Relaxed structures from a DFT study of interstitial Al at the Si core of the basal 90° Shockley partial in SiC (P63mc)

They can include metastable forms and reference structures, such as a clean host or a free molecule. Learned potentials proposed many of the starting structures, and made any amorphous part.

The defect in the dipole's cell (AlC448Si448, charge -1), relaxed in r2SCAN:
897
Lattice="19.5527 -20.1928 -1.5565 17.7566 20.1928 1.5522 0 0 12.3107" pbc="T T T"
Si 8.971 -2.386 -0.184
C 8.886 -5.503 -0.063
C 17.601 -17.958 -0.021
Si 19.387 -17.34 -0.013
C 19.466 -15.447 -0.014
Si 15.96 -14.776 -0.02
Si 21.252 -14.825 -0.013
C 15.981 -12.889 -0.016
C 21.287 -12.925 -0.013
Si 14.215 -12.26 -0.016
Si 19.517 -12.287 -0.013
Si 24.854 -12.318 -0.018
C 14.206 -10.39 -0.015
C 19.519 -10.398 -0.011
C 24.862 -10.412 -0.011
Si 12.429 -9.783 -0.017
Si 17.742 -9.762 -0.011
Si 23.078 -9.767 -0.009
Si 28.432 -9.771 -0.012
C 12.408 -7.911 -0.02
C 17.714 -7.872 -0.009
C 23.062 -7.865 -0.004
C 28.44 -7.85 -0.005
Si 8.88 -7.351 -0.037
Si 14.168 -7.279 -0.012
Si 19.484 -7.243 -0.005
Si 24.845 -7.225 -0.002
Si 30.228 -7.206 -0.01
C 14.123 -5.403 -0.007
C 19.424 -5.356 -0.002
C 24.805 -5.333 0
C 30.252 -5.291 -0.01
Si 10.64 -4.886 -0.019
Si 5.406 -4.813 -0.022
Si 15.869 -4.747 -0.002
Si 21.191 -4.711 0.003
Si 26.588 -4.689 0.005
Si 32.066 -4.664 -0.005
C 10.649 -3.055 -0.007
C 5.49 -2.928 -0.019
C 15.765 -2.857 0.008
C 21.057 -2.817 -0.003
C 26.508 -2.794 0.026
C 32.131 -2.765 -0.011
Si 13.984 -2.253 0.008
Si 3.79 -2.24 0.01
Si 19.254 -2.204 0.002
Si 24.623 -2.159 0.023
Si 30.274 -1.989 0.016
C 13.779 -0.366 0.032
C 19.043 -0.316 0.009
C 24.307 -0.258 -0.007
C 36.029 -0.3 -0.013
C 4.06 -0.348 0.069
Si 5.935 0.241 0.122
Si 11.989 0.228 0.074
C 28.629 -0.292 0.727
Si 9.405 0.203 1.203
C 8.07 -3.029 1.363
Si 30.087 0.5 1.375
C 8.97 2.093 1.414
C 20.244 -17.981 1.53
C 22.127 -15.47 1.528
C 16.817 -15.425 1.52
Si 23.925 -14.856 1.522
Si 18.594 -14.806 1.523
C 13.333 -12.867 1.521
C 18.628 -12.911 1.525
C 23.955 -12.948 1.523
Si 16.863 -12.274 1.524
Si 22.18 -12.302 1.526
C 11.549 -10.403 1.522
C 16.86 -10.393 1.526
C 22.186 -10.407 1.529
C 27.538 -10.422 1.526
Si 9.772 -9.804 1.519
Si 15.085 -9.77 1.526
Si 20.405 -9.767 1.53
Si 25.756 -9.769 1.53
C 9.762 -7.94 1.509
C 15.059 -7.889 1.526
C 20.38 -7.872 1.533
C 25.751 -7.857 1.537
Si 11.527 -7.322 1.524
Si 16.82 -7.254 1.531
Si 22.156 -7.238 1.537
Si 27.54 -7.212 1.539
C 6.254 -5.457 1.515
C 11.504 -5.461 1.53
C 16.764 -5.371 1.536
C 22.099 -5.353 1.541
Si 8.026 -4.877 1.457
Si 13.237 -4.785 1.531
Si 18.52 -4.728 1.539
Si 23.874 -4.689 1.537
C 2.89 -2.873 1.54
C 13.162 -2.895 1.545
C 18.401 -2.835 1.544
C 23.718 -2.83 1.477
Si 6.371 -2.36 1.526
Si 11.392 -2.31 1.528
Si 16.605 -2.218 1.548
Si 21.94 -2.197 1.538
Si 33.103 -2.167 1.514
C 1.354 -0.318 1.548
C 21.687 -0.301 1.544
C 33.406 -0.271 1.502
Si 19.894 0.32 1.548
Si 35.191 0.339 1.526
Si 25.048 0.475 1.541
C 3.362 2.191 1.549
C 19.725 2.218 1.547
C 24.954 2.344 1.542
C 30.127 2.373 1.521
Si 5.188 2.793 1.544
Si 10.754 2.755 1.517
Si 21.471 2.862 1.548
Si 31.901 2.936 1.521
C 5.254 4.692 1.536
C 10.69 4.657 1.533
C 16.067 4.712 1.546
C 21.397 4.75 1.544
C 31.947 4.815 1.529
Si 7.06 5.303 1.51
Si 12.471 5.314 1.542
Si 17.838 5.354 1.545
Si 23.15 5.397 1.548
Si 28.434 5.47 1.538
C 7.079 7.221 1.529
C 12.445 7.224 1.543
C 17.797 7.25 1.544
C 23.119 7.28 1.543
C 28.427 7.333 1.536
Si 10.656 7.85 1.541
Si 16.012 7.87 1.545
Si 21.342 7.885 1.543
Si 26.652 7.92 1.541
C 10.658 9.765 1.546
C 16.006 9.765 1.546
C 21.328 9.764 1.542
C 26.643 9.781 1.534
Si 14.227 10.405 1.547
Si 19.557 10.395 1.544
Si 24.866 10.384 1.537
C 19.57 12.286 1.545
C 24.863 12.252 1.534
Si 16.036 12.932 1.549
Si 21.345 12.898 1.542
C 21.388 14.779 1.543
Si 17.888 15.45 1.55
C 27.535 -5.307 1.553
Si 29.371 -4.675 1.55
C 29.396 -2.787 1.561
Si 27.48 -2.395 1.625
C 11.152 -0.421 1.594
C 16.384 -0.332 1.565
Si 3.158 0.3 1.566
Si 14.567 0.284 1.588
C 14.38 2.177 1.554
Si 16.153 2.82 1.55
Si 26.7 2.936 1.572
C 26.684 4.818 1.552
C 14.249 12.311 1.551
C 16.093 14.825 1.551
C 18.006 17.346 1.554
Si 16.256 17.995 1.55
C 6.747 -0.525 1.758
Si 27.181 -0.251 1.828
C 8.277 -0.529 2.471
Si 8.806 -2.358 2.906
Si 8.879 -7.338 3.043
C 8.875 -5.479 3.019
Si 10.614 -4.83 3.05
C 30.776 -0.22 2.962
Si 32.56 0.369 3.025
Si 7.945 2.716 2.972
C 7.958 4.637 3.027
C 17.585 -17.962 3.057
Si 19.376 -17.342 3.064
C 19.46 -15.449 3.063
Si 15.959 -14.776 3.06
Si 21.247 -14.826 3.065
C 15.982 -12.891 3.063
C 21.284 -12.926 3.065
Si 14.213 -12.269 3.063
Si 19.514 -12.289 3.066
Si 24.856 -12.321 3.061
C 14.207 -10.398 3.064
C 19.518 -10.401 3.068
C 24.863 -10.415 3.068
Si 12.432 -9.789 3.06
Si 17.741 -9.765 3.067
Si 23.078 -9.77 3.07
Si 28.431 -9.773 3.069
C 12.415 -7.922 3.058
C 17.712 -7.875 3.07
C 23.059 -7.871 3.075
C 28.439 -7.853 3.081
Si 14.17 -7.28 3.063
Si 19.483 -7.245 3.073
Si 24.838 -7.223 3.077
Si 30.229 -7.216 3.084
C 14.127 -5.404 3.066
C 19.422 -5.357 3.078
C 24.795 -5.335 3.087
C 30.257 -5.307 3.097
Si 5.407 -4.819 3.064
Si 15.868 -4.745 3.075
Si 21.192 -4.717 3.08
Si 26.597 -4.721 3.133
Si 32.074 -4.69 3.076
C 5.495 -2.942 3.072
C 10.572 -2.936 3.058
C 15.762 -2.853 3.084
C 21.07 -2.824 3.085
C 32.158 -2.787 3.073
Si 3.785 -2.25 3.079
Si 13.975 -2.247 3.089
Si 19.262 -2.204 3.084
Al 24.663 -2.174 3.087
Si 30.36 -2.108 3.058
C 3.977 -0.352 3.108
C 13.693 -0.365 3.144
C 19.038 -0.317 3.082
C 36.022 -0.301 3.074
C 24.295 -0.19 3.083
Si 5.769 0.238 3.146
Si 0.517 0.32 3.092
Si 17.244 0.309 3.092
Si 22.517 0.354 3.09
C 6.074 2.127 3.067
C 11.662 2.119 3.088
C 17.068 2.204 3.086
C 22.347 2.253 3.088
C 32.724 2.268 3.059
Si 2.497 2.828 3.091
Si 13.453 2.782 3.093
Si 18.825 2.84 3.084
Si 24.084 2.905 3.098
Si 34.5 2.876 3.066
Si 29.309 3.023 3.079
C 13.378 4.68 3.083
C 18.74 4.729 3.083
C 24.038 4.788 3.09
C 29.317 4.873 3.071
Si 9.761 5.276 3.067
Si 15.158 5.335 3.085
Si 20.501 5.372 3.082
Si 25.79 5.433 3.087
Si 31.085 5.454 3.07
C 9.76 7.202 3.078
C 15.122 7.238 3.084
C 20.462 7.262 3.081
C 25.773 7.306 3.078
Si 7.979 7.855 3.072
Si 13.333 7.86 3.084
Si 18.682 7.878 3.082
Si 23.996 7.9 3.079
Si 29.314 7.927 3.075
C 13.332 9.766 3.086
C 18.671 9.765 3.083
C 23.983 9.769 3.077
Si 11.551 10.417 3.085
Si 16.897 10.4 3.084
Si 22.21 10.389 3.08
C 11.566 12.339 3.09
C 16.917 12.298 3.086
C 22.215 12.269 3.08
Si 18.697 12.918 3.085
Si 23.987 12.868 3.072
Si 13.36 12.957 3.088
C 18.752 14.807 3.087
C 13.404 14.857 3.089
Si 20.536 15.426 3.084
Si 15.214 15.471 3.088
C 15.325 17.369 3.087
Si 18.912 17.978 3.093
C 26.581 -2.888 3.182
Si 11.819 0.219 3.189
C 27.565 2.424 3.172
Si 27.845 0.634 3.723
Si 8.341 0.212 4.293
C 8.056 -3.007 4.496
Si 29.996 0.545 4.473
C 8.799 2.078 4.503
C 20.239 -17.98 4.601
C 22.125 -15.469 4.602
C 16.813 -15.431 4.599
Si 23.924 -14.855 4.597
Si 18.591 -14.809 4.603
C 13.324 -12.883 4.6
C 18.626 -12.914 4.605
C 23.955 -12.947 4.599
Si 16.861 -12.278 4.604
Si 22.18 -12.302 4.604
C 11.55 -10.403 4.598
C 16.859 -10.396 4.606
C 22.187 -10.406 4.609
C 27.538 -10.424 4.605
Si 9.772 -9.804 4.593
Si 15.085 -9.769 4.603
Si 20.406 -9.766 4.608
Si 25.757 -9.767 4.608
C 9.763 -7.941 4.581
C 15.057 -7.887 4.604
C 20.381 -7.87 4.612
C 25.755 -7.854 4.616
Si 11.525 -7.319 4.587
Si 16.819 -7.254 4.608
Si 22.158 -7.235 4.613
Si 27.547 -7.216 4.632
C 6.255 -5.463 4.596
C 11.502 -5.455 4.582
C 16.762 -5.371 4.613
C 22.101 -5.348 4.62
Si 8.018 -4.868 4.556
Si 13.243 -4.795 4.605
Si 18.519 -4.727 4.616
Si 23.876 -4.678 4.635
Si 29.329 -4.621 4.62
C 2.891 -2.867 4.62
C 13.176 -2.916 4.617
C 18.399 -2.835 4.622
C 29.337 -2.633 4.627
Si 11.412 -2.363 4.628
Si 6.376 -2.3 4.608
Si 16.605 -2.217 4.622
Si 21.938 -2.193 4.635
Si 33.115 -2.173 4.599
C 1.369 -0.319 4.639
C 16.396 -0.331 4.629
C 21.654 -0.302 4.614
C 33.36 -0.276 4.584
Si 14.591 0.286 4.644
Si 19.875 0.32 4.621
Si 35.164 0.339 4.604
Si 25.062 0.381 4.641
C 3.376 2.185 4.633
C 14.396 2.18 4.626
C 19.714 2.219 4.624
C 24.962 2.298 4.647
C 30.162 2.399 4.607
Si 10.685 2.683 4.601
Si 5.208 2.778 4.627
Si 16.16 2.823 4.625
Si 21.459 2.866 4.62
Si 31.909 2.946 4.604
C 10.657 4.616 4.612
C 5.261 4.681 4.616
C 16.072 4.714 4.622
C 21.391 4.754 4.622
C 31.95 4.819 4.609
C 26.662 4.857 4.645
Si 7.067 5.289 4.589
Si 12.454 5.294 4.619
Si 17.84 5.355 4.622
Si 23.142 5.412 4.618
Si 28.43 5.458 4.618
C 7.082 7.213 4.607
C 12.438 7.212 4.621
C 17.799 7.251 4.622
C 23.115 7.289 4.617
C 28.429 7.325 4.616
Si 10.654 7.85 4.618
Si 16.014 7.87 4.622
Si 21.339 7.889 4.619
Si 26.651 7.916 4.616
C 10.659 9.764 4.623
C 16.006 9.766 4.623
C 21.326 9.767 4.619
C 26.642 9.777 4.61
Si 14.228 10.406 4.623
Si 19.555 10.396 4.621
Si 24.867 10.386 4.614
C 14.248 12.312 4.626
C 19.569 12.286 4.623
C 24.865 12.256 4.61
Si 16.036 12.932 4.625
Si 21.343 12.897 4.62
C 16.092 14.827 4.626
C 21.386 14.778 4.621
Si 17.888 15.451 4.626
C 18.004 17.349 4.631
Si 16.251 17.996 4.625
C 27.542 -5.315 4.661
C 23.727 -2.819 4.708
Si 27.356 -2.111 4.681
C 6.596 -0.405 4.687
Si 3.186 0.295 4.666
Si 26.664 3.002 4.676
C 11.022 -0.534 4.839
C 26.818 -0.258 4.933
C 9.481 -0.556 5.515
Si 8.972 -2.386 5.971
C 17.592 -17.963 6.133
Si 19.382 -17.343 6.141
C 19.463 -15.45 6.141
Si 15.947 -14.79 6.137
Si 21.25 -14.827 6.142
C 15.973 -12.9 6.14
C 21.286 -12.926 6.143
Si 14.209 -12.269 6.137
Si 19.515 -12.289 6.143
Si 24.854 -12.318 6.138
C 14.204 -10.396 6.139
C 19.519 -10.399 6.146
C 24.863 -10.411 6.146
Si 12.429 -9.783 6.137
Si 17.742 -9.764 6.144
Si 23.081 -9.763 6.147
Si 28.434 -9.778 6.148
C 12.408 -7.911 6.134
C 17.713 -7.873 6.147
Si 8.88 -7.351 6.118
Si 14.168 -7.278 6.143
Si 19.483 -7.243 6.15
Si 30.232 -7.215 6.147
C 8.886 -5.503 6.091
C 14.123 -5.403 6.148
C 30.261 -5.297 6.145
Si 10.64 -4.885 6.136
Si 5.406 -4.813 6.133
Si 32.078 -4.69 6.148
C 10.649 -3.055 6.148
C 5.491 -2.928 6.136
C 32.168 -2.785 6.141
Si 30.379 -2.116 6.129
C 36.012 -0.302 6.14
C 30.679 -0.218 6.063
Si 32.516 0.373 6.111
C 11.689 2.12 6.144
C 32.714 2.262 6.142
Si 7.957 2.72 6.091
Si 34.494 2.871 6.149
C 7.962 4.639 6.127
Si 9.762 5.279 6.147
Si 31.068 5.431 6.149
Si 7.979 7.855 6.15
C 23.068 -7.857 6.152
C 28.446 -7.861 6.162
Si 24.853 -7.213 6.155
C 19.421 -5.356 6.156
C 24.821 -5.311 6.169
Si 15.868 -4.746 6.153
Si 21.187 -4.711 6.156
Si 26.61 -4.649 6.197
C 15.765 -2.856 6.162
C 21.047 -2.818 6.169
Si 13.984 -2.253 6.162
Si 3.791 -2.24 6.164
Si 19.247 -2.202 6.165
Si 24.604 -2.139 6.19
C 13.78 -0.366 6.187
C 4.062 -0.349 6.223
C 19.029 -0.314 6.167
C 24.205 -0.261 6.155
Si 11.989 0.228 6.229
Si 0.504 0.321 6.162
Si 17.229 0.309 6.175
Si 22.463 0.345 6.153
C 6.105 2.136 6.183
C 17.062 2.204 6.168
C 22.337 2.249 6.159
C 27.51 2.351 6.218
Si 2.492 2.83 6.164
Si 13.466 2.793 6.157
Si 18.821 2.839 6.164
Si 24.057 2.941 6.156
Si 29.27 2.95 6.158
C 13.383 4.686 6.159
C 18.739 4.729 6.162
C 24.023 4.812 6.156
C 29.295 4.825 6.155
Si 15.161 5.337 6.16
Si 20.499 5.373 6.161
Si 25.775 5.46 6.168
C 9.761 7.204 6.155
C 15.125 7.239 6.161
C 20.462 7.264 6.16
C 25.766 7.324 6.159
Si 13.335 7.858 6.159
Si 18.682 7.878 6.161
Si 23.99 7.907 6.157
Si 29.312 7.928 6.152
C 13.334 9.762 6.161
C 18.67 9.766 6.161
C 23.98 9.774 6.154
Si 11.554 10.409 6.164
Si 16.896 10.4 6.162
Si 22.208 10.391 6.157
C 11.573 12.323 6.17
C 16.916 12.299 6.164
C 22.214 12.27 6.157
Si 13.364 12.95 6.167
Si 18.696 12.919 6.162
Si 23.988 12.866 6.151
C 18.751 14.809 6.164
C 13.413 14.85 6.168
Si 20.536 15.429 6.162
Si 15.218 15.469 6.165
C 15.329 17.368 6.164
Si 18.913 17.979 6.173
C 26.551 -2.718 6.265
Si 5.936 0.24 6.277
Si 27.123 0.534 6.583
Si 9.405 0.203 7.358
C 8.07 -3.029 7.518
Si 8.026 -4.877 7.612
C 33.364 -0.276 7.649
Si 29.957 0.402 7.646
Si 25.035 0.537 7.614
C 8.97 2.093 7.569
C 20.248 -17.981 7.681
C 22.128 -15.47 7.682
C 16.817 -15.427 7.675
Si 23.926 -14.856 7.677
Si 18.594 -14.806 7.678
C 13.329 -12.872 7.677
C 18.627 -12.911 7.68
C 23.955 -12.947 7.678
Si 16.862 -12.276 7.677
Si 22.181 -12.299 7.681
C 11.549 -10.401 7.676
C 16.859 -10.394 7.68
C 22.189 -10.401 7.685
C 27.539 -10.424 7.684
Si 9.771 -9.801 7.675
Si 15.085 -9.77 7.678
Si 20.408 -9.763 7.684
Si 25.759 -9.765 7.685
C 9.761 -7.938 7.665
C 15.058 -7.889 7.68
C 20.385 -7.866 7.688
C 25.76 -7.848 7.693
Si 11.526 -7.321 7.679
Si 16.82 -7.254 7.685
Si 22.162 -7.23 7.69
Si 27.549 -7.204 7.698
C 6.254 -5.456 7.67
C 11.504 -5.461 7.685
C 16.762 -5.371 7.692
C 22.107 -5.337 7.696
C 27.557 -5.288 7.712
Si 13.237 -4.784 7.686
Si 18.517 -4.726 7.695
Si 23.884 -4.683 7.701
Si 29.382 -4.664 7.698
C 2.89 -2.873 7.695
C 13.161 -2.894 7.7
C 18.393 -2.834 7.704
C 23.754 -2.79 7.724
C 29.457 -2.764 7.696
Si 6.372 -2.36 7.681
Si 11.392 -2.31 7.683
Si 16.599 -2.217 7.706
Si 21.918 -2.183 7.703
Si 33.115 -2.172 7.684
C 11.153 -0.421 7.75
C 1.357 -0.319 7.696
C 16.382 -0.33 7.724
C 21.656 -0.296 7.703
Si 3.16 0.3 7.718
Si 14.566 0.285 7.745
Si 19.873 0.324 7.707
Si 35.171 0.337 7.674
C 3.362 2.191 7.702
C 14.38 2.178 7.71
C 19.716 2.22 7.704
C 30.098 2.297 7.69
C 24.899 2.402 7.711
Si 5.188 2.793 7.698
Si 10.754 2.755 7.673
Si 16.153 2.821 7.707
Si 21.461 2.864 7.7
Si 31.873 2.901 7.684
Si 26.649 3.014 7.726
C 5.254 4.691 7.691
C 10.69 4.656 7.688
C 16.068 4.712 7.702
C 21.391 4.752 7.702
C 31.928 4.787 7.688
C 26.661 4.866 7.711
Si 7.06 5.302 7.665
Si 12.472 5.314 7.698
Si 17.838 5.354 7.701
Si 23.14 5.41 7.701
Si 28.426 5.469 7.687
C 7.079 7.221 7.685
C 12.446 7.223 7.699
C 17.798 7.251 7.7
C 23.114 7.29 7.698
C 28.426 7.333 7.689
Si 10.657 7.848 7.697
Si 16.013 7.87 7.701
Si 21.338 7.889 7.699
Si 26.649 7.928 7.693
C 10.661 9.761 7.702
C 16.006 9.765 7.701
C 21.326 9.767 7.697
C 26.643 9.786 7.688
Si 14.228 10.403 7.702
Si 19.555 10.397 7.699
Si 24.864 10.386 7.692
C 14.249 12.31 7.705
C 19.569 12.287 7.7
C 24.863 12.253 7.689
Si 16.037 12.932 7.704
Si 21.344 12.899 7.697
C 16.093 14.826 7.705
C 21.387 14.78 7.698
Si 17.888 15.45 7.704
C 18.003 17.347 7.708
Si 16.252 17.995 7.703
Si 27.651 -2.126 7.753
C 28.207 -0.258 7.831
C 6.747 -0.525 7.913
C 8.277 -0.529 8.627
Si 8.806 -2.358 9.061
Si 7.945 2.716 9.128
C 17.602 -17.957 9.208
Si 19.386 -17.338 9.216
C 19.465 -15.446 9.217
Si 15.966 -14.769 9.214
Si 21.251 -14.823 9.218
C 15.984 -12.886 9.218
C 21.286 -12.924 9.219
Si 14.215 -12.264 9.215
Si 19.516 -12.286 9.219
Si 24.856 -12.319 9.215
C 14.208 -10.394 9.217
C 19.519 -10.396 9.222
C 24.864 -10.411 9.222
Si 12.432 -9.788 9.215
Si 17.742 -9.763 9.22
Si 23.082 -9.762 9.224
Si 28.433 -9.772 9.223
C 12.414 -7.921 9.213
C 17.714 -7.873 9.224
C 23.07 -7.854 9.229
C 28.444 -7.85 9.233
Si 8.879 -7.338 9.199
Si 14.169 -7.28 9.218
Si 19.484 -7.242 9.227
Si 24.855 -7.21 9.231
Si 30.232 -7.208 9.239
C 8.875 -5.478 9.175
C 14.126 -5.404 9.221
C 19.424 -5.355 9.233
C 24.823 -5.303 9.234
Si 5.406 -4.819 9.22
Si 10.614 -4.83 9.205
Si 15.867 -4.745 9.23
Si 21.19 -4.711 9.235
Si 32.082 -4.689 9.237
Si 26.614 -4.638 9.233
C 5.496 -2.942 9.227
C 10.571 -2.936 9.213
C 15.758 -2.853 9.24
C 21.061 -2.819 9.242
C 32.177 -2.788 9.237
C 26.559 -2.706 9.228
Si 3.785 -2.25 9.234
Si 13.972 -2.247 9.245
Si 19.251 -2.202 9.242
Si 24.656 -2.125 9.215
Si 30.399 -2.106 9.24
C 19.038 -0.315 9.247
C 36.035 -0.302 9.21
C 24.332 -0.237 9.184
C 30.797 -0.225 9.17
Si 0.524 0.32 9.237
Si 22.518 0.352 9.219
Si 32.575 0.37 9.205
C 6.074 2.127 9.222
C 11.662 2.119 9.244
C 17.068 2.204 9.244
C 22.343 2.248 9.242
C 32.727 2.266 9.217
Si 2.498 2.828 9.244
Si 13.453 2.782 9.249
Si 18.825 2.841 9.243
Si 34.503 2.875 9.222
Si 29.295 3.013 9.22
C 7.958 4.637 9.183
C 13.378 4.68 9.239
C 18.74 4.73 9.241
C 29.305 4.865 9.221
Si 9.761 5.275 9.223
Si 15.158 5.335 9.241
Si 20.5 5.373 9.241
Si 31.079 5.448 9.226
Si 25.773 5.47 9.24
C 9.76 7.201 9.234
C 15.123 7.238 9.24
C 20.462 7.263 9.239
C 25.765 7.33 9.233
Si 7.978 7.854 9.228
Si 13.334 7.86 9.24
Si 18.682 7.878 9.239
Si 23.988 7.91 9.236
Si 29.313 7.931 9.227
C 13.333 9.766 9.242
C 18.67 9.766 9.238
C 23.979 9.776 9.233
Si 11.553 10.416 9.242
Si 16.896 10.4 9.24
Si 22.207 10.393 9.235
C 11.57 12.339 9.248
C 16.916 12.298 9.242
C 22.213 12.272 9.235
Si 18.696 12.918 9.24
Si 23.987 12.869 9.228
Si 13.364 12.953 9.245
C 18.751 14.808 9.242
C 13.41 14.854 9.247
Si 20.536 15.426 9.239
Si 15.219 15.469 9.245
C 15.329 17.369 9.245
Si 18.912 17.978 9.247
C 30.261 -5.29 9.25
C 3.977 -0.352 9.262
C 13.692 -0.365 9.301
Si 5.769 0.238 9.3
Si 11.818 0.219 9.345
Si 17.242 0.31 9.253
C 27.535 2.396 9.255
Si 24.056 2.941 9.252
C 24.025 4.814 9.25
Si 27.802 0.567 9.425
Si 8.34 0.212 10.449
Si 16.761 -17.305 10.749
C 9.762 -7.941 10.737
Si 11.525 -7.319 10.743
C 11.502 -5.455 10.738
Si 8.018 -4.868 10.711
C 8.056 -3.007 10.652
C 33.441 -0.276 10.716
C 26.8 -0.246 10.708
Si 35.207 0.339 10.746
Si 30.04 0.575 10.685
C 8.798 2.078 10.659
Si 7.067 5.289 10.745
C 20.245 -17.978 10.757
C 22.127 -15.467 10.757
C 16.827 -15.417 10.753
Si 23.925 -14.854 10.752
Si 18.6 -14.801 10.757
C 13.332 -12.864 10.755
C 18.631 -12.908 10.758
C 23.955 -12.946 10.753
Si 16.865 -12.272 10.758
Si 22.181 -12.3 10.758
C 11.55 -10.401 10.755
C 16.86 -10.391 10.759
C 22.188 -10.403 10.761
C 27.538 -10.422 10.758
Si 9.772 -9.803 10.75
Si 15.085 -9.767 10.757
Si 20.408 -9.763 10.762
Si 25.759 -9.765 10.761
C 15.058 -7.886 10.759
C 20.385 -7.864 10.765
C 25.757 -7.849 10.768
Si 16.82 -7.254 10.763
Si 22.164 -7.229 10.769
Si 27.545 -7.199 10.768
C 6.254 -5.462 10.752
C 16.762 -5.371 10.768
C 22.112 -5.334 10.772
C 27.536 -5.278 10.773
Si 13.243 -4.796 10.761
Si 18.518 -4.727 10.772
Si 23.892 -4.68 10.773
Si 29.334 -4.6 10.778
C 2.893 -2.867 10.776
C 13.175 -2.917 10.773
C 18.394 -2.836 10.777
C 23.79 -2.775 10.756
C 29.32 -2.611 10.765
Si 11.411 -2.363 10.784
Si 6.375 -2.3 10.764
Si 16.602 -2.218 10.779
Si 21.938 -2.184 10.774
Si 33.119 -2.165 10.777
Si 27.372 -2.087 10.82
C 6.595 -0.405 10.842
C 1.37 -0.318 10.791
C 16.396 -0.331 10.788
C 21.696 -0.297 10.768
Si 3.187 0.295 10.82
Si 14.591 0.286 10.801
Si 19.891 0.323 10.779
Si 25.08 0.404 10.75
C 3.377 2.185 10.787
C 14.396 2.18 10.783
C 19.72 2.219 10.782
C 24.96 2.305 10.772
C 30.17 2.431 10.751
Si 10.685 2.683 10.756
Si 5.208 2.778 10.782
Si 16.161 2.824 10.782
Si 21.465 2.861 10.784
Si 26.656 3.033 10.768
Si 31.925 2.958 10.758
C 10.657 4.616 10.768
C 5.261 4.682 10.771
C 16.072 4.714 10.779
C 21.394 4.75 10.781
C 31.957 4.83 10.763
C 26.661 4.875 10.769
Si 12.454 5.294 10.775
Si 17.84 5.356 10.779
Si 23.142 5.416 10.784
Si 28.431 5.475 10.765
C 7.081 7.213 10.762
C 12.437 7.213 10.776
C 17.799 7.252 10.778
C 23.115 7.292 10.778
C 28.428 7.337 10.766
Si 10.654 7.85 10.773
Si 16.014 7.871 10.778
Si 21.339 7.89 10.777
Si 26.649 7.922 10.773
C 10.659 9.765 10.778
C 16.006 9.766 10.779
C 21.326 9.768 10.775
C 26.641 9.781 10.767
Si 14.228 10.406 10.78
Si 19.555 10.396 10.777
Si 24.866 10.388 10.77
C 14.249 12.313 10.784
C 19.569 12.287 10.778
C 24.864 12.257 10.766
Si 16.037 12.933 10.782
Si 21.343 12.898 10.775
C 16.093 14.826 10.783
C 21.386 14.778 10.777
Si 17.889 15.451 10.783
C 18.007 17.348 10.786
Si 16.256 17.996 10.784
C 11.021 -0.534 10.994
C 9.48 -0.556 11.67
Si 27.8 0.676 11.902
C 30.917 -0.162 12.164
Si 32.643 0.394 12.242
Si 7.956 2.72 12.247
Si 0.512 0.322 12.318
Si 17.236 0.309 12.329
Si 22.517 0.343 12.317
C 6.104 2.136 12.338
C 11.689 2.12 12.3
C 17.066 2.203 12.323
C 22.36 2.244 12.318
C 32.752 2.289 12.292
C 27.546 2.445 12.274
Si 2.495 2.832 12.319
Si 13.465 2.794 12.312
Si 18.825 2.838 12.322
Si 24.085 2.921 12.314
Si 29.311 3.031 12.294
C 7.961 4.64 12.282
C 13.383 4.687 12.314
C 18.74 4.728 12.318
C 24.037 4.796 12.314
C 29.314 4.879 12.303
Si 9.762 5.279 12.302
Si 15.161 5.338 12.315
Si 20.501 5.372 12.318
Si 25.79 5.441 12.327
Si 31.086 5.458 12.303
C 9.761 7.204 12.31
C 15.124 7.24 12.316
C 20.462 7.262 12.316
C 25.772 7.311 12.316
Si 7.979 7.856 12.305
Si 13.335 7.859 12.314
Si 18.682 7.878 12.317
Si 23.995 7.902 12.316
Si 29.314 7.931 12.308
C 13.333 9.764 12.317
C 18.671 9.765 12.317
C 23.983 9.77 12.31
Si 11.554 10.413 12.319
Si 16.896 10.4 12.318
Si 22.21 10.389 12.313
C 11.573 12.329 12.325
C 16.916 12.298 12.32
C 22.215 12.269 12.313
Si 18.697 12.918 12.318
Si 23.988 12.866 12.307
Si 13.364 12.956 12.325
C 18.752 14.808 12.32
C 13.412 14.855 12.329
Si 20.537 15.429 12.319
Si 15.219 15.47 12.325
C 15.335 17.366 12.325
Si 18.915 17.979 12.328
